Relaxed structures: P4/nmm Ta2Se(001) on I4/mmm Pt2Si(101)

6 cells of Ta2Se(001) on 5 of Pt2Si(101), with [010] along [1-3-1]; the film is strained by +3.9% and −0.5% in the plane and −0.8% along its normal. The learned potential PET-MAD placed the film on the substrate, for up to three pairs of terminations. DFT then relaxed up to 6 Å on each side of the interface, with the rest of the substrate held and the rest of the film rigid, and the same atoms of each slab alone.

The interface (40 Pt, 24 Se, 20 Si and 48 Ta atoms), relaxed in r2SCAN+rVV10:
132
Lattice="5.9068 3.5694 0 -7.8758 7.1388 0 0 0 44.8" pbc="T T F"
Pt 1.966 1.586 7.189
Pt -3.941 5.156 7.189
Pt -0.003 5.156 7.189
Pt 3.935 5.156 7.189
Pt -1.972 8.725 7.189
Si -0.001 0.376 7.668
Si -1.97 3.946 7.668
Si 1.967 3.946 7.668
Si -3.939 7.515 7.668
Si -0.002 7.515 7.668
Pt -0.002 2.788 8.628
Pt 3.936 2.788 8.628
Pt -5.909 6.358 8.628
Pt -1.971 6.358 8.628
Pt 1.967 6.358 8.628
Pt -0.001 0.418 10.204
Pt -1.97 3.987 10.204
Pt 1.968 3.987 10.204
Pt -3.939 7.556 10.204
Pt -0.001 7.556 10.204
Si -0.001 2.768 11.037
Si 3.937 2.768 11.037
Si -5.907 6.337 11.037
Si -1.97 6.337 11.037
Si 1.968 6.337 11.037
Pt 1.969 1.553 11.841
Pt -3.938 5.122 11.841
Pt 0 5.122 11.841
Pt 3.938 5.122 11.841
Pt -1.969 8.691 11.841
Pt 0 2.639 13.484
Pt 3.938 2.639 13.484
Pt -5.907 6.208 13.484
Pt -1.969 6.208 13.484
Pt 1.969 6.208 13.484
Si 1.969 1.418 14.291
Si -3.937 4.985 14.293
Si -0.004 4.986 14.292
Si 3.936 4.986 14.295
Si -1.97 8.556 14.292
Pt 0 0.197 15.118
Pt -1.973 3.761 15.123
Pt 1.971 3.769 15.116
Pt -3.936 7.336 15.116
Pt 0.002 7.338 15.116
Pt 1.969 1.384 16.717
Pt -0.004 4.947 16.713
Pt 3.942 4.943 16.732
Pt -3.942 4.957 16.728
Pt -1.963 8.524 16.721
Si -0.005 0.2 17.604
Si -1.978 3.767 17.608
Si 1.973 3.77 17.599
Si -3.94 7.339 17.595
Si 0 7.348 17.6
Pt 3.929 2.544 18.245
Pt -0.003 2.564 18.222
Pt -5.918 6.141 18.247
Pt -1.973 6.13 18.219
Pt 1.95 6.123 18.224
Se 0.355 3.144 20.72
Se -1.29 6.132 20.72
Se -5.87 7.279 20.716
Se -2.938 9.116 20.72
Se -4.214 4.318 20.769
Se 3.322 4.946 20.776
Ta 2.646 2.536 21.916
Ta 1.002 5.508 21.915
Ta -3.583 6.721 21.947
Ta -0.634 8.488 21.92
Ta -0.29 0.75 21.952
Ta -1.931 3.743 21.971
Ta 0.368 3.147 23.567
Ta -4.237 4.337 23.569
Ta 3.315 4.924 23.57
Ta -1.273 6.122 23.567
Ta -5.874 7.312 23.562
Ta -2.918 9.089 23.562
Ta -0.293 0.766 25.062
Ta 2.661 2.55 25.062
Ta -1.933 3.74 25.062
Ta 1.02 5.525 25.062
Ta -3.574 6.715 25.062
Ta -0.621 8.499 25.062
Ta 0.364 3.146 26.671
Ta -4.23 4.336 26.671
Ta 3.318 4.931 26.671
Ta -1.277 6.12 26.671
Ta -5.871 7.31 26.671
Ta -2.917 9.095 26.671
Se -0.295 0.763 27.864
Se 2.659 2.547 27.864
Se -1.936 3.737 27.864
Se 1.018 5.522 27.864
Se -3.577 6.712 27.864
Se -0.623 8.496 27.864
Se 0.363 3.143 30.655
Se -4.231 4.333 30.655
Se 3.316 4.928 30.655
Se -1.278 6.117 30.655
Se -5.872 7.307 30.655
Se -2.919 9.092 30.655
Ta -0.291 0.766 31.848
Ta 2.663 2.551 31.848
Ta -1.931 3.74 31.848
Ta 1.022 5.525 31.848
Ta -3.572 6.715 31.848
Ta -0.619 8.499 31.848
Ta 0.364 3.145 33.456
Ta -4.23 4.335 33.456
Ta 3.318 4.93 33.456
Ta -1.276 6.12 33.456
Ta -5.871 7.309 33.456
Ta -2.917 9.094 33.456
Ta -0.291 0.768 34.961
Ta 2.662 2.552 34.961
Ta -1.932 3.742 34.961
Ta 1.022 5.527 34.961
Ta -3.573 6.717 34.961
Ta -0.619 8.501 34.961
Ta 0.361 3.142 36.546
Ta -4.233 4.332 36.546
Ta 3.314 4.927 36.546
Ta -1.28 6.116 36.546
Ta -5.874 7.306 36.546
Ta -2.921 9.091 36.546
Se -0.297 0.765 37.731
Se 2.657 2.549 37.731
Se -1.937 3.739 37.731
Se 1.016 5.524 37.731
Se -3.578 6.714 37.731
Se -0.625 8.498 37.731

The strained slab of P4/nmm Ta2Se(001) alone (24 Se and 48 Ta atoms), relaxed in r2SCAN+rVV10:
72
Lattice="5.9068 3.5694 0 -7.8758 7.1388 0 0 0 30.24" pbc="T T F"
Se 0.398 3.164 6.623
Se -4.196 4.354 6.623
Se 3.352 4.949 6.623
Se -1.242 6.139 6.623
Se -5.837 7.329 6.623
Se -2.883 9.113 6.623
Ta -0.258 0.785 7.823
Ta 2.696 2.57 7.823
Ta -1.898 3.76 7.823
Ta 1.055 5.545 7.823
Ta -3.539 6.734 7.823
Ta -0.586 8.519 7.823
Ta 0.398 3.164 9.424
Ta -4.196 4.354 9.424
Ta 3.352 4.949 9.424
Ta -1.243 6.138 9.424
Ta -5.837 7.328 9.424
Ta -2.883 9.113 9.424
Ta -0.258 0.784 10.924
Ta 2.695 2.569 10.924
Ta -1.899 3.758 10.924
Ta 1.054 5.543 10.924
Ta -3.54 6.733 10.924
Ta -0.586 8.518 10.924
Ta 0.399 3.164 12.532
Ta -4.196 4.354 12.532
Ta 3.352 4.949 12.532
Ta -1.242 6.139 12.532
Ta -5.836 7.328 12.532
Ta -2.883 9.113 12.532
Se -0.261 0.781 13.726
Se 2.693 2.566 13.726
Se -1.901 3.755 13.726
Se 1.052 5.54 13.726
Se -3.542 6.73 13.726
Se -0.589 8.514 13.726
Se 0.397 3.161 16.516
Se -4.197 4.351 16.516
Se 3.351 4.946 16.516
Se -1.243 6.136 16.516
Se -5.838 7.325 16.516
Se -2.884 9.11 16.516
Ta -0.256 0.784 17.71
Ta 2.697 2.569 17.71
Ta -1.897 3.759 17.71
Ta 1.056 5.543 17.71
Ta -3.538 6.733 17.71
Ta -0.584 8.518 17.71
Ta 0.399 3.163 19.318
Ta -4.195 4.353 19.318
Ta 3.352 4.948 19.318
Ta -1.242 6.138 19.318
Ta -5.836 7.328 19.318
Ta -2.883 9.112 19.318
Ta -0.257 0.786 20.823
Ta 2.697 2.571 20.823
Ta -1.897 3.76 20.823
Ta 1.056 5.545 20.823
Ta -3.538 6.735 20.823
Ta -0.585 8.52 20.823
Ta 0.395 3.16 22.408
Ta -4.199 4.35 22.408
Ta 3.349 4.945 22.408
Ta -1.245 6.135 22.408
Ta -5.84 7.324 22.408
Ta -2.886 9.109 22.408
Se -0.262 0.783 23.592
Se 2.691 2.568 23.592
Se -1.903 3.757 23.592
Se 1.051 5.542 23.592
Se -3.544 6.732 23.592
Se -0.59 8.517 23.592
